Relaxed structures from a DFT study of IrO(CH2CHCH2) adsorbed on Ir(111)

They can include metastable forms and reference structures, such as a clean host or a free molecule. Learned potentials proposed many of the starting structures, and made any amorphous part.

A slab (C3H5Ir97O), relaxed in rev-vdW-DF2 with the first 64 atoms held:
106
Lattice="10.9144 0 0 -5.4572 9.4522 0 0 0 30" pbc="T T F"
Ir 1.364 0.788 6
Ir 4.093 0.788 6
Ir 6.822 0.788 6
Ir 9.55 0.788 6
Ir 0 3.151 6
Ir 2.729 3.151 6
Ir 5.457 3.151 6
Ir 8.186 3.151 6
Ir -1.364 5.514 6
Ir 1.364 5.514 6
Ir 4.093 5.514 6
Ir 6.822 5.514 6
Ir -2.729 7.877 6
Ir 0 7.877 6
Ir 2.729 7.877 6
Ir 5.457 7.877 6
Ir 0 0 8.228
Ir 2.729 0 8.228
Ir 5.457 0 8.228
Ir 8.186 0 8.228
Ir -1.364 2.363 8.228
Ir 1.364 2.363 8.228
Ir 4.093 2.363 8.228
Ir 6.822 2.363 8.228
Ir -2.729 4.726 8.228
Ir 0 4.726 8.228
Ir 2.729 4.726 8.228
Ir 5.457 4.726 8.228
Ir -4.093 7.089 8.228
Ir -1.364 7.089 8.228
Ir 1.364 7.089 8.228
Ir 4.093 7.089 8.228
Ir 0 1.575 10.456
Ir 2.729 1.575 10.456
Ir 5.457 1.575 10.456
Ir 8.186 1.575 10.456
Ir -1.364 3.938 10.456
Ir 1.364 3.938 10.456
Ir 4.093 3.938 10.456
Ir 6.822 3.938 10.456
Ir -2.729 6.301 10.456
Ir 0 6.301 10.456
Ir 2.729 6.301 10.456
Ir 5.457 6.301 10.456
Ir -4.093 8.665 10.456
Ir -1.364 8.665 10.456
Ir 1.364 8.665 10.456
Ir 4.093 8.665 10.456
Ir 1.364 0.788 12.684
Ir 4.093 0.788 12.684
Ir 6.822 0.788 12.684
Ir 9.55 0.788 12.684
Ir 0 3.151 12.684
Ir 2.729 3.151 12.684
Ir 5.457 3.151 12.684
Ir 8.186 3.151 12.684
Ir -1.364 5.514 12.684
Ir 1.364 5.514 12.684
Ir 4.093 5.514 12.684
Ir 6.822 5.514 12.684
Ir -2.729 7.877 12.684
Ir 0 7.877 12.684
Ir 2.729 7.877 12.684
Ir 5.457 7.877 12.684
Ir 8.192 0.001 14.892
Ir 1.371 2.352 14.892
Ir 4.103 2.356 14.894
Ir 6.828 2.392 14.918
Ir 9.549 2.357 14.895
Ir 0.007 4.716 14.89
Ir 2.734 4.719 14.892
Ir 5.473 4.73 14.913
Ir 8.181 4.722 14.92
Ir -4.084 7.077 14.931
Ir -1.367 7.078 14.895
Ir 1.367 7.088 14.886
Ir 4.104 7.084 14.894
Ir -5.429 9.429 14.946
Ir -2.747 9.427 14.935
Ir -0.001 9.45 14.89
Ir 0.005 1.585 17.085
Ir 2.744 1.576 17.076
Ir 5.458 1.563 17.066
Ir 8.202 1.564 17.074
Ir -1.319 3.897 17.08
Ir 1.382 3.922 17.077
Ir 4.087 3.903 17.079
Ir -2.555 6.233 17.099
Ir 5.303 6.244 17.09
Ir 0.046 6.295 17.073
Ir 2.705 6.298 17.073
Ir -1.315 8.66 17.073
Ir 1.372 8.662 17.072
Ir 4.057 8.663 17.07
Ir -4.093 8.707 17.244
Ir 6.826 3.95 17.315
Ir 6.881 6.614 18.995
O -4.06 8.469 19.256
C 6.807 3.707 19.483
H 6.167 2.827 19.634
H 7.847 3.487 19.759
C 6.283 4.894 20.185
H 5.197 4.937 20.328
C 7.122 5.778 20.936
H -2.747 5.507 21.113
H 6.669 6.43 21.688

A slab (C3H5Ir97O), relaxed in rev-vdW-DF2 with the first 64 atoms held:
106
Lattice="10.9144 0 0 -5.4572 9.4522 0 0 0 30" pbc="T T F"
Ir 1.364 0.788 6
Ir 4.093 0.788 6
Ir 6.822 0.788 6
Ir 9.55 0.788 6
Ir 0 3.151 6
Ir 2.729 3.151 6
Ir 5.457 3.151 6
Ir 8.186 3.151 6
Ir -1.364 5.514 6
Ir 1.364 5.514 6
Ir 4.093 5.514 6
Ir 6.822 5.514 6
Ir -2.729 7.877 6
Ir 0 7.877 6
Ir 2.729 7.877 6
Ir 5.457 7.877 6
Ir 0 0 8.228
Ir 2.729 0 8.228
Ir 5.457 0 8.228
Ir 8.186 0 8.228
Ir -1.364 2.363 8.228
Ir 1.364 2.363 8.228
Ir 4.093 2.363 8.228
Ir 6.822 2.363 8.228
Ir -2.729 4.726 8.228
Ir 0 4.726 8.228
Ir 2.729 4.726 8.228
Ir 5.457 4.726 8.228
Ir -4.093 7.089 8.228
Ir -1.364 7.089 8.228
Ir 1.364 7.089 8.228
Ir 4.093 7.089 8.228
Ir 0 1.575 10.456
Ir 2.729 1.575 10.456
Ir 5.457 1.575 10.456
Ir 8.186 1.575 10.456
Ir -1.364 3.938 10.456
Ir 1.364 3.938 10.456
Ir 4.093 3.938 10.456
Ir 6.822 3.938 10.456
Ir -2.729 6.301 10.456
Ir 0 6.301 10.456
Ir 2.729 6.301 10.456
Ir 5.457 6.301 10.456
Ir -4.093 8.665 10.456
Ir -1.364 8.665 10.456
Ir 1.364 8.665 10.456
Ir 4.093 8.665 10.456
Ir 1.364 0.788 12.684
Ir 4.093 0.788 12.684
Ir 6.822 0.788 12.684
Ir 9.55 0.788 12.684
Ir 0 3.151 12.684
Ir 2.729 3.151 12.684
Ir 5.457 3.151 12.684
Ir 8.186 3.151 12.684
Ir -1.364 5.514 12.684
Ir 1.364 5.514 12.684
Ir 4.093 5.514 12.684
Ir 6.822 5.514 12.684
Ir -2.729 7.877 12.684
Ir 0 7.877 12.684
Ir 2.729 7.877 12.684
Ir 5.457 7.877 12.684
Ir 0.001 0.002 14.897
Ir -1.366 2.375 14.91
Ir 1.367 2.364 14.895
Ir 4.096 2.359 14.891
Ir 6.831 2.363 14.899
Ir -2.73 4.731 14.904
Ir -0.009 4.72 14.913
Ir 2.733 4.723 14.902
Ir 5.472 4.728 14.928
Ir -4.09 7.092 14.884
Ir -1.383 7.071 14.938
Ir 1.368 7.076 14.903
Ir 4.125 7.069 14.933
Ir 0.006 9.442 14.888
Ir 2.735 9.445 14.886
Ir -2.721 9.45 14.894
Ir 8.201 1.525 17.068
Ir 0.004 1.58 17.082
Ir 2.746 1.576 17.085
Ir 5.461 1.55 17.074
Ir 6.787 3.847 17.087
Ir -1.326 3.913 17.143
Ir 1.377 3.935 17.087
Ir 4.077 3.913 17.082
Ir 0.038 6.305 17.086
Ir 2.756 6.29 17.086
Ir -4.09 8.73 17.056
Ir -1.338 8.679 17.077
Ir 1.38 8.655 17.08
Ir 4.102 8.661 17.083
Ir 5.474 6.297 17.166
Ir -2.687 6.378 17.189
O 6.883 6.272 18.757
Ir 7.989 4.661 19.18
H -0.775 2.855 19.933
H 7.765 1.993 20
C -1.564 3.46 20.38
C 8.028 2.95 20.463
H 5.965 3.586 20.779
C 7.014 3.868 20.895
H -1.221 4.208 21.106
H 7.226 4.554 21.724

A slab (C3H5Ir97O), relaxed in rev-vdW-DF2 with the first 64 atoms held:
106
Lattice="10.9144 0 0 -5.4572 9.4522 0 0 0 30" pbc="T T F"
Ir 1.364 0.788 6
Ir 4.093 0.788 6
Ir 6.822 0.788 6
Ir 9.55 0.788 6
Ir 0 3.151 6
Ir 2.729 3.151 6
Ir 5.457 3.151 6
Ir 8.186 3.151 6
Ir -1.364 5.514 6
Ir 1.364 5.514 6
Ir 4.093 5.514 6
Ir 6.822 5.514 6
Ir -2.729 7.877 6
Ir 0 7.877 6
Ir 2.729 7.877 6
Ir 5.457 7.877 6
Ir 0 0 8.228
Ir 2.729 0 8.228
Ir 5.457 0 8.228
Ir 8.186 0 8.228
Ir -1.364 2.363 8.228
Ir 1.364 2.363 8.228
Ir 4.093 2.363 8.228
Ir 6.822 2.363 8.228
Ir -2.729 4.726 8.228
Ir 0 4.726 8.228
Ir 2.729 4.726 8.228
Ir 5.457 4.726 8.228
Ir -4.093 7.089 8.228
Ir -1.364 7.089 8.228
Ir 1.364 7.089 8.228
Ir 4.093 7.089 8.228
Ir 0 1.575 10.456
Ir 2.729 1.575 10.456
Ir 5.457 1.575 10.456
Ir 8.186 1.575 10.456
Ir -1.364 3.938 10.456
Ir 1.364 3.938 10.456
Ir 4.093 3.938 10.456
Ir 6.822 3.938 10.456
Ir -2.729 6.301 10.456
Ir 0 6.301 10.456
Ir 2.729 6.301 10.456
Ir 5.457 6.301 10.456
Ir -4.093 8.665 10.456
Ir -1.364 8.665 10.456
Ir 1.364 8.665 10.456
Ir 4.093 8.665 10.456
Ir 1.364 0.788 12.684
Ir 4.093 0.788 12.684
Ir 6.822 0.788 12.684
Ir 9.55 0.788 12.684
Ir 0 3.151 12.684
Ir 2.729 3.151 12.684
Ir 5.457 3.151 12.684
Ir 8.186 3.151 12.684
Ir -1.364 5.514 12.684
Ir 1.364 5.514 12.684
Ir 4.093 5.514 12.684
Ir 6.822 5.514 12.684
Ir -2.729 7.877 12.684
Ir 0 7.877 12.684
Ir 2.729 7.877 12.684
Ir 5.457 7.877 12.684
Ir 2.743 0.004 14.925
Ir 5.462 0.006 14.911
Ir 8.19 0.005 14.894
Ir 6.795 2.343 14.912
Ir -1.36 2.358 14.891
Ir 1.378 2.358 14.892
Ir 4.095 2.361 14.925
Ir -2.729 4.731 14.886
Ir 0.011 4.727 14.886
Ir 2.748 4.719 14.909
Ir 5.459 4.711 14.903
Ir -4.081 7.112 14.937
Ir -1.352 7.105 14.897
Ir 1.381 7.087 14.895
Ir 4.105 7.082 14.888
Ir -5.426 9.44 14.936
Ir -0.022 1.602 17.067
Ir 8.199 1.569 17.078
Ir 2.68 1.701 17.098
Ir -1.348 3.938 17.07
Ir 1.36 3.949 17.067
Ir 6.873 3.948 17.05
Ir -2.694 6.269 17.069
Ir 0.03 6.27 17.07
Ir 2.751 6.304 17.077
Ir 5.467 6.296 17.072
Ir -1.216 8.559 17.11
Ir 1.432 8.653 17.085
Ir 4.09 8.657 17.081
Ir 4.141 3.959 17.201
Ir -4.136 8.63 17.223
Ir 5.451 1.575 17.291
Ir 3.274 0.286 19.007
O -3.771 8.803 19.222
C 4.514 3.558 19.269
C 5.263 2.265 19.398
H 6.334 2.392 19.616
H 3.514 3.518 19.727
H 5.081 4.417 19.654
C 4.631 1.203 20.247
H 5.353 0.461 20.623
H 4.024 1.621 21.073

A slab (C3H5Ir97O), relaxed in rev-vdW-DF2 with the first 64 atoms held:
106
Lattice="10.9144 0 0 -5.4572 9.4522 0 0 0 30" pbc="T T F"
Ir 1.364 0.788 6
Ir 4.093 0.788 6
Ir 6.822 0.788 6
Ir 9.55 0.788 6
Ir 0 3.151 6
Ir 2.729 3.151 6
Ir 5.457 3.151 6
Ir 8.186 3.151 6
Ir -1.364 5.514 6
Ir 1.364 5.514 6
Ir 4.093 5.514 6
Ir 6.822 5.514 6
Ir -2.729 7.877 6
Ir 0 7.877 6
Ir 2.729 7.877 6
Ir 5.457 7.877 6
Ir 0 0 8.228
Ir 2.729 0 8.228
Ir 5.457 0 8.228
Ir 8.186 0 8.228
Ir -1.364 2.363 8.228
Ir 1.364 2.363 8.228
Ir 4.093 2.363 8.228
Ir 6.822 2.363 8.228
Ir -2.729 4.726 8.228
Ir 0 4.726 8.228
Ir 2.729 4.726 8.228
Ir 5.457 4.726 8.228
Ir -4.093 7.089 8.228
Ir -1.364 7.089 8.228
Ir 1.364 7.089 8.228
Ir 4.093 7.089 8.228
Ir 0 1.575 10.456
Ir 2.729 1.575 10.456
Ir 5.457 1.575 10.456
Ir 8.186 1.575 10.456
Ir -1.364 3.938 10.456
Ir 1.364 3.938 10.456
Ir 4.093 3.938 10.456
Ir 6.822 3.938 10.456
Ir -2.729 6.301 10.456
Ir 0 6.301 10.456
Ir 2.729 6.301 10.456
Ir 5.457 6.301 10.456
Ir -4.093 8.665 10.456
Ir -1.364 8.665 10.456
Ir 1.364 8.665 10.456
Ir 4.093 8.665 10.456
Ir 1.364 0.788 12.684
Ir 4.093 0.788 12.684
Ir 6.822 0.788 12.684
Ir 9.55 0.788 12.684
Ir 0 3.151 12.684
Ir 2.729 3.151 12.684
Ir 5.457 3.151 12.684
Ir 8.186 3.151 12.684
Ir -1.364 5.514 12.684
Ir 1.364 5.514 12.684
Ir 4.093 5.514 12.684
Ir 6.822 5.514 12.684
Ir -2.729 7.877 12.684
Ir 0 7.877 12.684
Ir 2.729 7.877 12.684
Ir 5.457 7.877 12.684
Ir -1.357 2.369 14.893
Ir 1.361 2.359 14.895
Ir 4.085 2.351 14.916
Ir 6.821 2.362 14.899
Ir -2.718 4.743 14.895
Ir 0.001 4.748 14.911
Ir 2.727 4.726 14.895
Ir 5.463 4.73 14.897
Ir -4.071 7.106 14.943
Ir -1.361 7.099 14.935
Ir 1.358 7.081 14.907
Ir 4.099 7.087 14.905
Ir -5.447 9.448 14.901
Ir -2.725 9.446 14.891
Ir 0 9.446 14.896
Ir 2.73 9.441 14.902
Ir -0.014 1.582 17.071
Ir 2.723 1.596 17.106
Ir 5.495 1.593 17.076
Ir 8.197 1.564 17.081
Ir -1.356 3.894 17.057
Ir 1.387 3.929 17.075
Ir 4.105 3.942 17.081
Ir 6.825 3.928 17.073
Ir 2.743 6.29 17.083
Ir 5.455 6.289 17.084
Ir -1.29 8.649 17.129
Ir 1.391 8.662 17.075
Ir 4.108 8.654 17.08
Ir -2.715 6.265 17.162
Ir 0.004 6.285 17.203
Ir -4.112 8.656 17.162
Ir 2.966 0.045 19.15
C -0.679 6.319 19.244
C -2.18 6.365 19.23
H -2.625 5.432 19.622
H -0.279 5.396 19.688
H -0.215 7.206 19.701
H -3.947 7.394 19.933
C -2.862 7.545 19.865
O 3.299 0.93 20.587
H -2.449 7.726 20.878

A slab (C3H5Ir97O), relaxed in rev-vdW-DF2 with the first 64 atoms held:
106
Lattice="10.9144 0 0 -5.4572 9.4522 0 0 0 30" pbc="T T F"
Ir 1.364 0.788 6
Ir 4.093 0.788 6
Ir 6.822 0.788 6
Ir 9.55 0.788 6
Ir 0 3.151 6
Ir 2.729 3.151 6
Ir 5.457 3.151 6
Ir 8.186 3.151 6
Ir -1.364 5.514 6
Ir 1.364 5.514 6
Ir 4.093 5.514 6
Ir 6.822 5.514 6
Ir -2.729 7.877 6
Ir 0 7.877 6
Ir 2.729 7.877 6
Ir 5.457 7.877 6
Ir 0 0 8.228
Ir 2.729 0 8.228
Ir 5.457 0 8.228
Ir 8.186 0 8.228
Ir -1.364 2.363 8.228
Ir 1.364 2.363 8.228
Ir 4.093 2.363 8.228
Ir 6.822 2.363 8.228
Ir -2.729 4.726 8.228
Ir 0 4.726 8.228
Ir 2.729 4.726 8.228
Ir 5.457 4.726 8.228
Ir -4.093 7.089 8.228
Ir -1.364 7.089 8.228
Ir 1.364 7.089 8.228
Ir 4.093 7.089 8.228
Ir 0 1.575 10.456
Ir 2.729 1.575 10.456
Ir 5.457 1.575 10.456
Ir 8.186 1.575 10.456
Ir -1.364 3.938 10.456
Ir 1.364 3.938 10.456
Ir 4.093 3.938 10.456
Ir 6.822 3.938 10.456
Ir -2.729 6.301 10.456
Ir 0 6.301 10.456
Ir 2.729 6.301 10.456
Ir 5.457 6.301 10.456
Ir -4.093 8.665 10.456
Ir -1.364 8.665 10.456
Ir 1.364 8.665 10.456
Ir 4.093 8.665 10.456
Ir 1.364 0.788 12.684
Ir 4.093 0.788 12.684
Ir 6.822 0.788 12.684
Ir 9.55 0.788 12.684
Ir 0 3.151 12.684
Ir 2.729 3.151 12.684
Ir 5.457 3.151 12.684
Ir 8.186 3.151 12.684
Ir -1.364 5.514 12.684
Ir 1.364 5.514 12.684
Ir 4.093 5.514 12.684
Ir 6.822 5.514 12.684
Ir -2.729 7.877 12.684
Ir 0 7.877 12.684
Ir 2.729 7.877 12.684
Ir 5.457 7.877 12.684
Ir 0.005 0.001 14.893
Ir 2.731 0.004 14.888
Ir 5.461 -0.001 14.898
Ir 8.189 0 14.893
Ir -1.357 2.362 14.894
Ir 1.373 2.387 14.945
Ir 4.092 2.369 14.9
Ir 6.828 2.359 14.893
Ir -2.724 4.726 14.898
Ir 0.029 4.713 14.938
Ir 2.723 4.72 14.924
Ir 5.446 4.716 14.905
Ir -1.355 7.083 14.891
Ir 1.376 7.077 14.904
Ir 4.079 7.075 14.915
Ir 6.812 7.082 14.895
Ir -0.009 1.542 17.077
Ir 2.754 1.528 17.078
Ir 5.474 1.558 17.082
Ir 8.197 1.567 17.082
Ir -1.389 3.927 17.076
Ir 4.194 3.882 17.124
Ir 6.845 3.928 17.081
Ir -2.714 6.299 17.078
Ir -0.029 6.336 17.072
Ir 5.495 6.308 17.077
Ir 2.747 6.389 17.126
Ir -4.078 8.661 17.078
Ir -1.358 8.659 17.078
Ir 1.371 8.674 17.079
Ir 4.11 8.672 17.081
Ir 1.325 3.884 17.235
Ir 2.893 4.896 19.148
O 1.198 4.004 19.189
H 5.622 5.627 19.78
C 4.735 5.245 20.289
H 3.746 7.21 20.425
C 3.704 6.148 20.676
H 4.889 4.312 20.841
C 2.519 5.534 21.185
H 1.615 6.13 21.317
H 2.594 4.637 21.809

A slab (C3H5Ir97O), relaxed in rev-vdW-DF2 with the first 64 atoms held:
106
Lattice="10.9144 0 0 -5.4572 9.4522 0 0 0 30" pbc="T T F"
Ir 1.364 0.788 6
Ir 4.093 0.788 6
Ir 6.822 0.788 6
Ir 9.55 0.788 6
Ir 0 3.151 6
Ir 2.729 3.151 6
Ir 5.457 3.151 6
Ir 8.186 3.151 6
Ir -1.364 5.514 6
Ir 1.364 5.514 6
Ir 4.093 5.514 6
Ir 6.822 5.514 6
Ir -2.729 7.877 6
Ir 0 7.877 6
Ir 2.729 7.877 6
Ir 5.457 7.877 6
Ir 0 0 8.228
Ir 2.729 0 8.228
Ir 5.457 0 8.228
Ir 8.186 0 8.228
Ir -1.364 2.363 8.228
Ir 1.364 2.363 8.228
Ir 4.093 2.363 8.228
Ir 6.822 2.363 8.228
Ir -2.729 4.726 8.228
Ir 0 4.726 8.228
Ir 2.729 4.726 8.228
Ir 5.457 4.726 8.228
Ir -4.093 7.089 8.228
Ir -1.364 7.089 8.228
Ir 1.364 7.089 8.228
Ir 4.093 7.089 8.228
Ir 0 1.575 10.456
Ir 2.729 1.575 10.456
Ir 5.457 1.575 10.456
Ir 8.186 1.575 10.456
Ir -1.364 3.938 10.456
Ir 1.364 3.938 10.456
Ir 4.093 3.938 10.456
Ir 6.822 3.938 10.456
Ir -2.729 6.301 10.456
Ir 0 6.301 10.456
Ir 2.729 6.301 10.456
Ir 5.457 6.301 10.456
Ir -4.093 8.665 10.456
Ir -1.364 8.665 10.456
Ir 1.364 8.665 10.456
Ir 4.093 8.665 10.456
Ir 1.364 0.788 12.684
Ir 4.093 0.788 12.684
Ir 6.822 0.788 12.684
Ir 9.55 0.788 12.684
Ir 0 3.151 12.684
Ir 2.729 3.151 12.684
Ir 5.457 3.151 12.684
Ir 8.186 3.151 12.684
Ir -1.364 5.514 12.684
Ir 1.364 5.514 12.684
Ir 4.093 5.514 12.684
Ir 6.822 5.514 12.684
Ir -2.729 7.877 12.684
Ir 0 7.877 12.684
Ir 2.729 7.877 12.684
Ir 5.457 7.877 12.684
Ir 1.358 2.342 14.907
Ir -1.352 2.356 14.915
Ir 4.095 2.36 14.896
Ir 6.834 2.375 14.897
Ir -2.722 4.745 14.927
Ir 0.005 4.715 14.892
Ir 2.733 4.715 14.893
Ir 5.473 4.747 14.918
Ir -4.091 7.101 14.91
Ir -1.374 7.091 14.9
Ir 1.367 7.085 14.893
Ir 4.114 7.094 14.903
Ir -5.441 9.447 14.927
Ir -2.744 9.435 14.914
Ir 0 9.448 14.89
Ir 2.738 9.45 14.889
Ir 2.777 1.582 17.058
Ir 5.477 1.57 17.076
Ir 8.194 1.56 17.075
Ir -1.329 3.918 17.085
Ir 1.38 3.938 17.076
Ir 4.093 3.916 17.081
Ir 6.84 3.902 17.087
Ir -2.631 6.276 17.146
Ir 0.019 6.296 17.073
Ir 2.729 6.286 17.074
Ir 5.376 6.276 17.142
Ir -1.321 8.668 17.073
Ir 1.369 8.659 17.075
Ir 4.048 8.657 17.067
Ir 0.024 1.559 17.191
Ir -4.073 8.672 17.244
Ir 6.802 6.362 19.143
C 0.302 1.083 19.251
C -4.257 9.336 19.305
H 2.233 0.147 19.577
H 10.218 0.895 19.669
H 0.748 1.979 19.707
C 6.179 8.133 20.049
H 5.08 8.081 20.109
O 6.898 5.179 20.395
H -4.286 8.046 21.055
